Relaxed structures: amorphous Ge25Si25Te50

A learned potential made each cell by melting and quenching, and DFT then relaxed it at 0 K.

A cell of the glass, with its volume free (Ge25Si25Te50), relaxed in r2SCAN+rVV10:
100
Lattice="14.4823 0 0 0 14.4823 0 0 0 14.4823" pbc="T T T"
Ge 12.262 6.801 0.001
Te 3.615 3.862 0.074
Te 0.441 9.059 0.304
Si 5.195 5.669 0.786
Ge 7.256 0.27 0.925
Si 10.827 14.039 0.871
Si 1.71 7.04 1.09
Te 12.581 12.258 1.087
Te 9.002 3.687 1.397
Te 4.977 9.553 1.384
Te 5.235 13.21 1.416
Ge 3 0.375 1.72
Te 11.348 8.822 1.67
Te 1.815 12.41 1.73
Te 12.646 4.846 1.884
Te 14.05 1.344 2.029
Si 3.95 7.317 1.951
Si 6.948 4.933 2.152
Ge 8.074 7.053 2.498
Si 0.273 5.969 2.631
Si 14.222 13.381 2.678
Si 6.911 9.109 2.951
Te 8.55 10.959 2.982
Si 8.011 0.233 3.271
Te 10.505 0.237 3.292
Te 5.552 3.328 3.506
Te 1.952 4.395 3.575
Ge 6.612 12.721 3.863
Si 11.677 7.979 4.015
Te 0.815 9.483 3.993
Si 9.827 6.523 4.109
Ge 0.901 2.104 4.162
Si 13.945 7.32 4.343
Ge 10.882 4.312 4.385
Te 2.974 0.647 4.493
Te 4.189 7.005 4.534
Ge 7.345 1.943 4.866
Si 6.231 8.46 5.069
Te 3.878 11.423 5.142
Te 13.817 13.258 5.234
Ge 13.792 10.718 5.768
Te 11.384 9.699 5.89
Ge 9.059 3.332 6.02
Te 8.207 7.149 6.064
Ge 2.667 9.209 6.131
Te 5.64 0.52 6.361
Si 5.75 10.337 6.409
Te 14.17 2.311 6.463
Si 14.317 6.339 6.45
Te 7.984 11.558 6.56
Te 11.968 5.466 6.744
Te 3.557 3.842 6.836
Te 10.254 1.189 7.052
Si 1.062 4.353 7.06
Si 6.944 13.41 7.887
Te 0.744 10.354 7.998
Ge 8.105 4.09 8.293
Si 0.25 7.808 8.317
Ge 10.508 7.629 8.517
Te 4.888 9.927 8.734
Si 8.565 0.411 8.768
Ge 4.045 5.273 8.95
Te 11.352 12.024 8.984
Te 3.095 13.764 9.005
Te 6.612 6.19 9.193
Si 5.252 12.449 9.298
Te 6.89 2.142 9.551
Te 0.683 4.472 9.595
Ge 2.082 6.705 9.574
Te 10.272 4.811 9.749
Te 13.722 1.484 10.025
Te 12.864 7.705 10.046
Te 8.62 9.062 10.083
Ge 12.136 14.013 10.618
Ge 9.74 0.209 10.846
Ge 13.546 10.335 10.895
Si 10.02 10.921 10.903
Te 4.181 3.86 11.115
Ge 1.968 13.319 11.414
Ge 6.574 4.961 11.644
Te 6.172 12.503 11.697
Si 8.714 12.736 11.733
Ge 2.505 7.278 11.949
Ge 8.989 4.287 11.976
Te 4.936 8.353 12.071
Ge 1.089 9.339 12.248
Te 13.933 12.939 12.335
Si 9.151 1.913 12.413
Te 3.031 11.15 12.429
Te 11.531 10.116 12.743
Te 2.649 0.915 12.8
Ge 14.442 1.509 12.776
Te 14.386 4.452 13.025
Te 6.758 1.71 13.27
Si 6.161 6.585 13.366
Si 1.986 5.626 13.703
Te 11.284 1.59 13.872
Ge 9.993 5.396 14.013
Te 8.386 7.57 14.294
Te 8.83 12.664 14.364

A cell of the glass, with its volume free (Ge25Si25Te50), relaxed in r2SCAN+rVV10:
100
Lattice="14.8548 0 0 0 14.8548 0 0 0 14.8548" pbc="T T T"
Te 13.686 6.778 0.174
Te 12.646 3.072 0.282
Te 6.432 6.821 0.451
Te 2.636 5.102 0.75
Si 11.386 9.934 0.808
Te 1.984 9.61 0.971
Te 7.931 2.977 1.095
Te 4.202 1.473 1.416
Ge 9.817 13.714 1.684
Si 12.264 8.029 1.817
Te 10.297 6.486 2.288
Ge 10.4 11.399 2.357
Te 11.667 0.445 2.633
Ge 1.185 7.916 2.835
Te 0.406 1.543 3.098
Te 8.267 10.136 3.051
Te 7.711 14.291 3.097
Ge 2.451 3.252 3.322
Te 14.163 11.297 3.388
Si 13.788 8.738 3.481
Te 5.429 5.639 4
Si 11.819 11.668 4.252
Te 9.008 4.033 4.499
Te 12.855 4.3 4.521
Te 2.438 9.676 4.521
Te 1.317 5.533 4.712
Si 9.782 6.516 4.808
Ge 11.324 13.911 4.812
Te 5.881 1.639 5.093
Si 8.852 13.796 5.304
Si 6.671 3.996 5.503
Ge 8.979 9.68 5.545
Te 5.559 11.574 5.529
Si 0.126 1.377 5.577
Ge 3.449 2.503 5.61
Si 3.648 6.074 5.75
Si 12.935 8.399 5.65
Si 11.895 6.287 5.803
Ge 10.743 2.397 5.858
Si 11.309 10.099 5.871
Ge 0.783 11.4 5.951
Ge 7.988 7.492 6.248
Ge 14.72 3.687 6.296
Ge 8.009 11.789 6.446
Si 3.26 8.278 6.473
Te 2.244 0.4 6.578
Ge 8.694 0.975 6.565
Te 13.094 14.785 6.598
Ge 14.584 9.352 7.14
Si 4.586 10.048 7.294
Ge 3.783 4.298 7.376
Te 6.375 4.43 7.928
Si 11.388 5.952 8.047
Te 11.298 11.422 8.04
Te 1.45 7.624 8.115
Te 10.852 3.45 8.35
Te 2.684 11.233 8.432
Te 9.551 7.529 8.53
Ge 13.662 3.636 8.553
Ge 7.855 12.889 8.704
Te 9.492 0.076 8.854
Te 5.704 14.38 8.882
Te 6.105 9.085 9.024
Ge 13.353 10.237 9.105
Te 0.422 14.166 9.603
Ge 2.777 4.816 9.656
Te 13.333 5.966 9.659
Te 0.992 2.711 9.826
Ge 4.253 12.608 10.015
Te 4.197 2.676 10.562
Ge 14.176 12.041 10.553
Si 5.796 10.843 10.829
Te 12.523 8.761 11.105
Te 8.103 11.806 11.063
Te 6.426 6.379 11.194
Ge 2.35 13.565 11.319
Te 12.269 1.776 11.551
Te 11.91 12.932 11.571
Te 7.441 2.155 11.733
Te 1.265 11.283 12.136
Ge 0.774 3.844 12.366
Si 7.556 4.553 12.54
Si 11.803 10.647 12.59
Si 2.871 2.603 12.74
Te 9.977 5.288 12.741
Si 2.504 0.293 13.148
Te 5.065 9.975 13.103
Te 2.786 6.558 13.167
Si 5.189 7.406 13.19
Si 14.143 2.106 13.282
Si 10.934 2.999 13.303
Te 9.752 9.707 13.746
Ge 8.944 1.761 13.851
Ge 0.279 8.798 13.905
Te 9.138 14.018 14.06
Te 0.254 14.828 14.256
Te 4.455 14.226 14.438
Si 6.387 4.389 14.546
Si 4.183 3.374 14.572
Te 13.416 10.988 14.569

A cell of the glass, with its volume free (Ge25Si25Te50), relaxed in r2SCAN+rVV10:
100
Lattice="14.5403 0 0 0 14.5403 0 0 0 14.5403" pbc="T T T"
Te 6.651 0.14 0.06
Te 13.079 1.943 0.192
Te 0.013 12.63 0.214
Te 6.131 6.702 0.452
Ge 3.74 5.352 0.552
Te 9.532 7.968 0.577
Te 10.337 12.557 0.907
Ge 12.116 8.189 0.969
Te 2.638 0.846 1.144
Te 13.723 6.006 1.644
Si 1.3 7.485 1.688
Ge 12.689 13.081 1.943
Te 5.748 3.529 1.972
Ge 4.914 13.835 1.975
Si 12.66 0.874 2.457
Te 0.757 9.721 2.605
Ge 6.922 11.912 2.695
Si 4.446 1.532 2.853
Te 5.033 9.926 2.938
Te 3.157 6.49 2.973
Te 8.637 1.27 3.147
Ge 12.751 9.338 3.201
Te 10.972 4.351 3.632
Te 8.877 9.967 3.698
Te 2.41 12.851 3.85
Si 11.016 1.78 3.907
Ge 12.864 11.721 3.92
Te 0.062 1.596 3.975
Ge 9.774 7.149 4.04
Ge 13.474 5.251 4.314
Te 7.16 6.348 4.316
Si 6.766 8.825 4.464
Si 3.723 1.912 5.096
Si 0.307 12.231 5.21
Te 10.768 12.648 5.163
Te 6.4 12.921 5.178
Si 7.629 0.565 5.333
Te 12.875 7.844 5.406
Te 2.496 4.067 5.526
Ge 3.791 11.082 5.66
Si 11.246 0.516 5.908
Si 0.165 14.482 5.933
Ge 2.566 14.532 6.019
Te 5.934 2.279 6.329
Ge 10.313 8.197 6.367
Te 1.26 10.403 6.633
Ge 5.125 6.723 6.704
Te 5.992 9.273 6.879
Si 9.222 0.5 7.101
Si 13.071 0.865 7.362
Te 13.164 3.415 7.513
Te 10.126 5.77 7.494
Te 2.694 7.37 7.926
Te 12.506 11.109 7.917
Te 3.693 13.007 7.856
Ge 2.48 4.776 8.09
Te 8.858 12.728 8.138
Ge 5.859 0.138 8.316
Te 1.839 1.392 8.707
Te 8.819 2.338 8.76
Te 6.489 5.584 8.949
Si 0.625 3.582 9.086
Te 13.661 7.18 9.071
Si 11.075 12.588 9.376
Ge 12.272 0.139 9.537
Ge 4.386 4.006 9.471
Si 11.342 6.305 9.62
Ge 4.321 1.551 9.727
Te 8.389 9.072 9.921
Ge 13.395 9.672 9.898
Ge 10.837 1.929 10.452
Ge 2.094 7.97 10.737
Te 1.16 10.51 10.703
Te 6.689 12.881 10.81
Ge 11.784 4.246 10.944
Si 10.296 7.858 11.086
Te 4.674 9.008 11.146
Si 5.613 6.648 11.169
Te 14.305 14.341 11.168
Te 14.364 4.027 11.451
Si 8.328 11.052 11.564
Ge 10.653 11.694 11.581
Te 3.588 5.169 11.658
Si 11.775 9.572 11.683
Te 3.727 0.306 11.932
Te 7.17 3.448 12.471
Te 9.641 0.903 12.583
Si 7.149 5.981 12.828
Si 9.467 6.676 12.928
Si 5.686 12.694 13.143
Si 11.042 13.421 13.188
Te 10.997 4.744 13.405
Te 13.469 9.013 13.436
Si 13.206 14.247 13.422
Ge 3.115 2.44 13.527
Te 3.432 11.824 13.773
Te 2.184 7.634 13.877
Te 7.337 10.736 13.878
Ge 4.591 9.252 14.007
Si 5.501 2.46 14.146

A cell of the glass, with its volume free (Ge25Si25Te50), relaxed in r2SCAN+rVV10:
100
Lattice="14.6104 0 0 0 14.6104 0 0 0 14.6104" pbc="T T T"
Ge 4.804 6.758 0.252
Te 5.979 11.843 0.53
Te 8.285 0.528 0.653
Te 14.27 11.199 0.724
Te 13.562 1.097 0.865
Te 9.512 3.715 1.237
Te 8.408 7.721 1.194
Si 4.669 1.812 1.67
Te 12.43 6.942 1.667
Ge 2.861 0.206 1.93
Si 10.027 5.999 2.082
Te 2.758 7.253 2.055
Te 10.546 10.989 2.055
Te 2.581 10.838 2.401
Si 0.848 1.41 2.517
Ge 6.618 0.741 2.655
Te 1.414 3.851 2.859
Ge 12.92 11.629 2.91
Ge 5.863 12.986 2.896
Te 11.003 0.624 3.088
Te 5.487 5.392 3.115
Ge 3.925 3.293 3.366
Si 3.517 12.963 3.375
Si 3.693 8.972 3.668
Te 6.228 9.048 4.012
Ge 12.785 13.722 4.22
Ge 12.256 7.821 4.343
Ge 9.504 5.49 4.413
Si 6.561 11.501 4.623
Ge 7.58 1.839 4.724
Ge 7.293 4.335 4.694
Te 0.274 0.484 4.801
Te 13.612 9.996 4.848
Te 8.953 12.202 5.066
Si 9.953 1.573 5.2
Te 9.819 7.88 5.423
Te 13.802 6.104 5.511
Te 3.661 1.965 5.628
Te 11.058 3.804 5.708
Te 2.657 7.982 5.806
Te 3.008 12.78 5.875
Ge 12.041 12.988 6.427
Si 5.994 1.394 6.487
Si 5.366 12.108 6.545
Ge 11.144 10.635 6.686
Si 10.508 0.132 7.015
Te 6.438 5.238 7.029
Si 8.728 13.27 7.401
Si 6.471 13.919 7.57
Ge 0.271 7.404 7.669
Te 7.525 8.845 8
Si 3.641 8.87 7.976
Te 14.111 12.859 7.99
Te 0.289 3.229 8.136
Si 5.497 10.331 8.082
Si 6.237 2.994 8.153
Te 12.654 8.797 8.367
Te 11.498 1.358 8.975
Te 8.404 2.305 9.102
Te 9.991 11.962 9.191
Te 1.789 10.021 9.285
Te 3.912 6.804 9.46
Te 2.381 14.121 9.58
Si 13.411 14.532 9.715
Ge 9.566 9.31 9.832
Si 0.657 1.35 9.857
Te 4.402 3.069 9.898
Te 0.268 5.345 9.933
Si 5.98 13.799 9.877
Te 10.462 5.695 10.119
Te 5.236 11.43 10.381
Si 4.334 0.666 10.678
Ge 12.398 9.921 10.788
Ge 6.301 8.062 11.15
Ge 2.645 8.393 11.192
Si 12.684 5.823 11.287
Te 7.883 13.851 11.598
Ge 7.869 2.052 11.735
Te 14.549 11.182 11.842
Ge 13.371 13.474 11.937
Si 13.184 7.976 12.008
Te 1.033 2.445 12.085
Te 6.835 5.521 12.132
Te 10.493 1.834 12.398
Si 9.295 5.763 12.373
Te 8.367 9.66 12.353
Te 0.898 7.538 12.934
Ge 4.361 0.911 13.1
Te 4.436 8.905 13.078
Te 11.134 12.799 13.151
Ge 0.291 0.292 13.381
Si 10.395 4.027 13.52
Te 12.847 4.665 13.568
Si 9.578 7.768 13.555
Te 3.337 4.815 13.731
Ge 6.365 14.097 13.811
Ge 11.842 8.462 13.963
Te 2.583 13.672 14.139
Ge 5.254 2.987 14.18
Si 11.916 10.823 14.549

A cell of the glass, with its volume free (Ge25Si25Te50), relaxed in r2SCAN+rVV10:
100
Lattice="14.5411 0 0 0 14.5411 0 0 0 14.5411" pbc="T T T"
Te 7.652 0.583 0.014
Ge 9.557 2.362 0.082
Te 13.446 7.327 0.141
Ge 2.1 0.575 0.245
Ge 1.295 4.222 0.204
Ge 10.534 6.964 0.174
Te 11.049 12.587 0.512
Si 13.328 11.543 0.993
Te 14.109 2.541 1.229
Ge 1.677 6.523 1.307
Ge 6.9 9.513 1.519
Te 9.638 9.091 1.787
Te 0.135 13.533 1.846
Te 3.481 9.547 1.953
Te 10.598 1.577 2.333
Te 7.566 4.461 2.265
Ge 4.71 13.272 2.411
Te 11.43 5.704 2.518
Te 4.098 5.612 2.648
Te 13.442 9.689 2.771
Te 7.247 12.712 2.847
Te 4.532 1.309 2.918
Si 9.837 3.835 3.156
Si 3.378 11.527 3.415
Si 0.442 2.728 3.606
Ge 9.066 7.127 3.613
Si 1.295 12.481 3.845
Te 0.408 5.279 4.065
Te 6.545 8.583 4.143
Te 10.544 12.94 4.168
Ge 2.452 1.619 4.436
Si 7.076 11.044 4.742
Si 14.108 11.199 4.716
Si 2.843 5.388 4.77
Te 13.068 1.732 5.025
Te 10.473 9.065 5.451
Ge 1.718 14.111 5.544
Te 9.631 4.094 5.624
Te 4.571 10.96 5.668
Si 12.489 12.564 5.699
Ge 3.393 3.36 5.905
Ge 12.312 4.508 5.908
Te 5.988 3.642 5.955
Si 9.144 11.159 6.039
Si 13.982 14.324 6.405
Te 1.038 10.084 6.479
Te 3.303 7.052 6.625
Te 13.096 7.233 6.654
Ge 6.007 6.361 6.822
Ge 3.712 13.247 6.872
Te 6.095 14.371 7.105
Si 10.879 12.114 7.35
Te 10.027 14.536 7.541
Si 11.005 8.085 7.791
Te 7.673 9.777 7.877
Te 2.705 3.025 8.408
Te 9.21 6.441 8.409
Te 12.673 3.82 8.567
Ge 14.451 5.998 8.622
Ge 5.647 3.022 8.734
Si 0.991 11.158 8.809
Te 13.94 0.261 8.895
Te 8.825 2.997 9.122
Ge 2.9 5.668 9.195
Te 3.08 12.53 9.268
Si 11.7 11.39 9.44
Te 5.658 5.711 9.475
Ge 6.697 13.449 9.558
Si 10.573 4.77 9.68
Si 13.776 12.427 9.742
Si 9.036 14.062 9.802
Si 11.65 9.069 9.876
Si 6.958 10.999 9.936
Te 1.44 9.087 10.147
Ge 13.678 7.689 10.343
Te 5.183 9.401 10.644
Ge 10.247 12.426 10.997
Te 5.266 0.535 11.144
Si 9.044 1.437 11.081
Si 8.649 10.8 11.554
Te 9.873 8.584 11.665
Ge 2.936 4.696 11.832
Te 11.238 5.24 11.972
Si 13.974 12.922 12.092
Te 0.229 4.235 12.238
Te 1.089 0.259 12.286
Si 7.131 1.71 12.39
Te 11.223 1.593 12.477
Si 14.489 6.807 12.498
Te 6.773 4.189 12.634
Ge 11.675 13.458 12.685
Te 2.504 7.161 13.131
Ge 5.414 9.743 13.235
Te 14.181 10.694 13.274
Te 7.416 11.471 13.592
Te 3.523 3.013 13.955
Ge 3.119 10.663 14.003
Ge 8.763 4.807 14.346
Te 6.202 7.487 14.35
Te 4.179 13.202 14.392

A cell of the glass, with its volume free (Ge25Si25Te50), relaxed in r2SCAN+rVV10:
100
Lattice="14.6113 0 0 0 14.6113 0 0 0 14.6113" pbc="T T T"
Si 5.684 2.669 0.134
Si 9.733 1.315 0.53
Te 14.512 10.692 0.811
Te 14.531 14.076 1.185
Te 1.315 6.962 1.376
Te 10.648 12.162 1.441
Te 3.759 14.317 1.355
Ge 7.491 1.656 1.473
Ge 0.703 1.905 1.634
Te 11.699 7.892 1.831
Si 13.317 3.222 1.929
Te 4.399 3.871 2.005
Si 14.121 8.62 2.095
Ge 11.373 1.728 2.341
Ge 12.315 14.016 2.539
Ge 2.93 1.776 2.715
Te 6.313 12.379 3.033
Te 8.047 8.893 3.103
Te 8.006 3.673 3.154
Si 7 0.163 3.387
Te 4.73 7.131 3.648
Si 0.913 6.486 3.805
Ge 10.61 9.4 3.955
Si 9.873 2.302 4.143
Te 13.647 4.672 4.067
Ge 10.859 5.568 4.117
Te 0.016 8.723 4.582
Ge 7.982 11.2 4.75
Te 12.397 12.458 4.674
Te 9.191 14.518 4.668
Te 1.841 12.382 4.819
Te 14.536 1.415 5.037
Si 3.494 1.497 5.022
Si 2.904 6.166 5.106
Si 6.671 8.004 5.097
Si 5.792 1.02 5.25
Si 14.415 13.61 5.609
Te 10.631 7.54 5.993
Te 10.736 3.636 6.093
Te 3.089 3.767 6.236
Te 7.981 6.115 6.165
Si 2.898 14.171 6.256
Te 6.132 10.017 6.401
Te 5.301 13.575 6.688
Ge 5.7 4.505 6.804
Te 7.054 2.293 7.021
Te 3.025 7.735 7.092
Ge 12.667 1.473 7.397
Te 14.247 5.485 7.493
Te 13.956 13.633 8.165
Te 13.487 9.554 8.255
Te 10.202 11.725 8.41
Ge 1.973 14.056 8.534
Te 2.712 11.497 8.687
Si 1.52 6.526 8.758
Ge 13.793 3.282 8.949
Te 10.314 1.22 8.979
Ge 5.076 4.668 9.216
Ge 3.577 1.176 9.687
Te 6.707 6.488 9.985
Ge 0.244 8.172 9.983
Ge 11.723 10.321 9.978
Si 2.869 5.152 10.119
Te 7.103 13.866 10.087
Te 9.712 4.858 10.164
Te 5.842 9.774 10.312
Te 1.504 2.976 10.425
Te 9.951 8.314 10.453
Ge 8.915 12.137 10.622
Te 5.893 2.667 10.698
Ge 12.33 4.438 10.727
Si 2.59 11.342 11.192
Si 10.909 0.786 11.327
Si 8.129 9.977 11.302
Te 13.261 6.796 11.578
Si 3.805 0.138 11.959
Te 13.378 1.014 12.018
Te 12.667 11.983 12.037
Te 0.934 9.61 12.052
Si 4.728 11.091 12.125
Si 10.464 13.244 12.052
Si 5.663 13.265 12.066
Te 3.167 6.468 12.233
Si 8.821 4.262 12.494
Ge 5.785 6.465 12.467
Te 1.743 13.32 12.473
Si 12.318 3.195 12.805
Ge 6.457 4.097 12.87
Ge 10.111 2.357 13.017
Ge 10.606 8.05 13.241
Te 8.32 9.702 13.822
Te 1.721 2.673 13.923
Si 3.873 1.319 13.992
Ge 9.554 13.702 14.222
Te 9.279 5.921 14.312
Te 4.42 9.956 14.338
Te 6.906 13.506 14.295
Ge 12.034 10.346 14.4
Te 13.313 4.734 14.512
Ge 6.28 7.962 14.53
